Relaxed point defects in CuNaY2O4 (P-3m1)

Each is one defect in a periodic cell, named by the atoms that it adds and removes. Nearby atoms may have rearranged, and its site needn't be the most stable one. Unless it was free, the lattice is the bulk crystal's, which may come from another functional.

Ca in place of one Y atom (CaCu9Na9O36Y17, charge +1), loosely relaxed in r2SCAN:
72
Lattice="10.3815 0 0 5.1907 8.9906 0 0 0 11.1909" pbc="T T T"
Cu 3.506 5.956 0.025
Cu 6.884 5.962 0.027
Cu 10.384 6.026 0.039
Cu 3.367 0.063 0.063
Cu 7.016 0.066 0.063
O 1.887 3.17 1.735
O 8.499 3.173 1.737
O 5.195 8.858 1.682
O 5.201 3.105 1.75
O 10.387 6.101 1.849
O 3.363 0.119 1.902
O 7.022 0.118 1.901
O 3.497 6.04 1.855
O 6.892 6.044 1.856
Ca 10.383 2.11 2.274
Y 3.536 2.164 2.736
Y 6.859 2.159 2.747
Y 8.679 5.07 2.918
Y 12.092 5.066 2.917
Y 6.859 8 2.855
Y 13.909 7.998 2.851
Y 10.383 8.088 2.876
Y 5.195 5.061 2.961
O 5.192 1.119 3.963
O 3.448 3.986 4.036
O 6.942 3.99 4.037
O 10.384 4.156 4.015
O 8.639 7.122 4.042
O 12.129 7.12 4.04
O 0.77 0.947 4.117
O 9.599 0.941 4.113
O 5.193 6.972 4.069
Na 8.887 2.993 5.53
Na 11.877 2.99 5.528
Na 5.191 2.914 5.582
Na 6.955 5.991 5.634
Na 13.813 5.992 5.634
Na 10.387 5.986 5.653
Na 8.763 8.851 5.732
Na 12.005 8.85 5.731
Na 5.19 8.692 5.788
O 3.478 1.902 7.123
O 6.908 1.903 7.123
O 5.193 4.985 7.108
O 10.383 1.99 7.19
O 8.677 4.99 7.157
O 12.091 4.989 7.159
O 6.952 7.919 7.185
O 13.816 7.921 7.186
O 10.384 7.955 7.223
Y 3.461 3.948 8.21
Y 6.926 3.949 8.21
Y 1.737 0.963 8.297
Y 8.649 0.965 8.299
Y 5.193 0.962 8.393
Y 10.382 3.966 8.351
Y 5.194 6.915 8.372
Y 8.651 6.944 8.404
Y 12.117 6.944 8.405
O 1.772 2.966 9.32
O 5.194 2.998 9.309
O 8.612 2.967 9.322
O 5.193 8.942 9.294
O 3.472 5.898 9.393
O 6.916 5.899 9.394
O 10.384 5.946 9.423
O 8.634 8.966 9.435
O 12.132 8.966 9.435
Cu 1.916 3.094 11.116
Cu 5.204 3.087 11.114
Cu 8.467 3.095 11.118
Cu 5.194 8.816 11.087

Ca in place of one Y atom (CaCu19Na19O76Y37, charge -1), relaxed in r2SCAN:
152
Lattice="-3.4605 -5.9938 11.1909 -8.6512 -2.9969 -11.1909 1.7302 -14.9844 0" pbc="T T T"
O -6.922 -18.066 -9.39
O -6.922 -11.982 -9.375
O -6.918 -6.001 -9.368
Ca -6.921 -15.99 -8.369
Y -5.21 -13.016 -8.308
Y -6.922 -9.996 -8.315
Y -8.653 -6.984 -8.317
Y -6.93 -3.975 -8.308
O -8.654 -10.973 -7.156
O -5.187 -10.973 -7.158
O -6.921 -7.993 -7.159
O -5.175 -5.015 -7.156
O -5.112 -17.035 -7.123
O -6.919 -13.903 -7.123
O -8.652 -5.008 -7.145
Na -6.919 -17.941 -5.649
Na -8.611 -15.011 -5.64
Na -5.225 -15.017 -5.641
Na -6.914 -11.988 -5.607
Na -3.469 -11.994 -5.608
Na -8.652 -8.995 -5.598
Na -5.195 -8.991 -5.603
Na -6.929 -5.99 -5.605
Na -5.185 -3.008 -5.602
O -8.654 -18.991 -4.025
O -6.919 -15.99 -4.035
O -3.454 -15.993 -4.023
O -8.652 -12.987 -4.024
O -5.188 -12.986 -4.023
O -10.381 -9.997 -4.028
O -6.92 -9.995 -4.025
O -3.461 -9.995 -4.026
O -8.65 -7.002 -4.03
O -5.19 -7 -4.026
O -6.915 -4.007 -4.022
O -3.459 -4.005 -4.024
Y -6.921 -19.983 -2.881
Y -8.651 -16.991 -2.884
Y -5.19 -16.99 -2.882
Y -10.379 -13.993 -2.882
Y -6.92 -13.991 -2.884
Y -3.462 -13.993 -2.882
Y -8.652 -10.995 -2.872
Y -5.189 -10.995 -2.87
Y -1.73 -10.997 -2.873
Y -10.382 -7.997 -2.871
Y -6.922 -7.996 -2.872
Y -3.459 -8 -2.871
Y -5.192 -5.002 -2.87
Y -3.459 -2.004 -2.872
O -8.649 -20.985 -1.828
O -10.379 -17.987 -1.822
O -6.921 -17.986 -1.823
O -3.461 -17.987 -1.819
O -8.649 -14.992 -1.826
O -5.192 -14.992 -1.825
O -1.732 -14.99 -1.822
O -10.382 -11.996 -1.818
O -6.921 -11.995 -1.82
O -3.458 -11.996 -1.819
O -8.65 -8.996 -1.822
O -5.191 -8.995 -1.817
O -1.73 -8.998 -1.816
O -6.923 -6.001 -1.817
O -3.459 -6.001 -1.817
O -1.729 -3.004 -1.817
Cu -8.605 -20.959 -0.007
Cu -10.38 -17.98 -0.001
Cu -6.925 -17.993 0
Cu -3.467 -17.988 0.001
Cu -8.653 -14.991 -0.005
Cu -5.193 -14.992 -0.004
Cu -1.739 -14.996 -0.001
Cu -10.383 -11.992 0.004
Cu -6.92 -11.993 0
Cu -3.454 -11.997 0.003
Cu -0.047 -11.968 -0.006
Cu -8.645 -9.002 -0.002
Cu -5.187 -9 0.003
Cu -1.725 -9.001 0.006
Cu -6.926 -6.004 0.005
Cu -3.46 -6.002 0.003
Cu 0.001 -5.994 0.001
Cu -1.728 -2.998 0.005
Cu 0 -0.059 -0.007
O -8.584 -20.947 1.8
O -6.924 -17.986 1.82
O -3.469 -17.992 1.819
O -8.654 -14.987 1.814
O -5.194 -14.995 1.814
O -1.742 -14.998 1.816
O -6.918 -11.995 1.818
O -3.462 -11.998 1.822
O -0.067 -11.955 1.802
O -8.64 -9.005 1.815
O -5.184 -9.005 1.821
O -1.727 -8.992 1.825
O -6.917 -6.008 1.824
O -3.461 -6.002 1.821
O 0 -5.991 1.82
O -1.737 -3.005 1.823
Y -6.95 -21.992 2.884
Y -5.205 -18.995 2.871
Y -6.928 -15.995 2.87
Y -3.461 -15.992 2.877
Y 0.008 -15.963 2.883
Y -8.653 -12.986 2.873
Y -5.184 -12.998 2.871
Y -1.701 -13 2.884
Y -6.921 -9.996 2.878
Y -3.446 -10.004 2.874
Y 0.02 -10.019 2.885
Y -5.194 -7.004 2.875
Y -1.726 -7.001 2.875
Y -3.462 -3.999 2.874
O -6.915 -19.983 4.046
O -3.463 -19.989 4.031
O -5.196 -16.992 4.03
O -1.748 -17.004 4.034
O -6.921 -13.993 4.029
O -3.48 -14.001 4.034
O -5.187 -11 4.032
O -1.735 -10.992 4.048
O -6.9 -8.007 4.036
O -3.457 -7.999 4.033
O -1.732 -4.999 4.033
O -0.077 -14.038 4.067
Na -5.197 -20.988 5.585
Na -3.461 -17.994 5.59
Na -5.19 -14.995 5.588
Na -1.729 -14.997 5.584
Na -6.917 -11.996 5.587
Na -3.454 -12.002 5.585
Na -5.19 -9.005 5.591
Na -1.719 -8.996 5.586
Na -3.461 -6.001 5.589
Na -1.732 -2.996 5.589
O -5.19 -18.986 7.161
O -1.731 -18.989 7.163
O -3.463 -15.99 7.164
O -5.192 -12.994 7.166
O -1.737 -12.995 7.168
O -3.463 -9.997 7.163
O -5.19 -7.001 7.163
Y -3.462 -19.986 8.32
Y -1.73 -16.99 8.321
Y -3.459 -13.994 8.32
Y -5.189 -10.995 8.32
Y -3.459 -7.999 8.318
O -3.462 -17.989 9.364
O -3.458 -11.993 9.372
O -3.461 -6.002 9.363
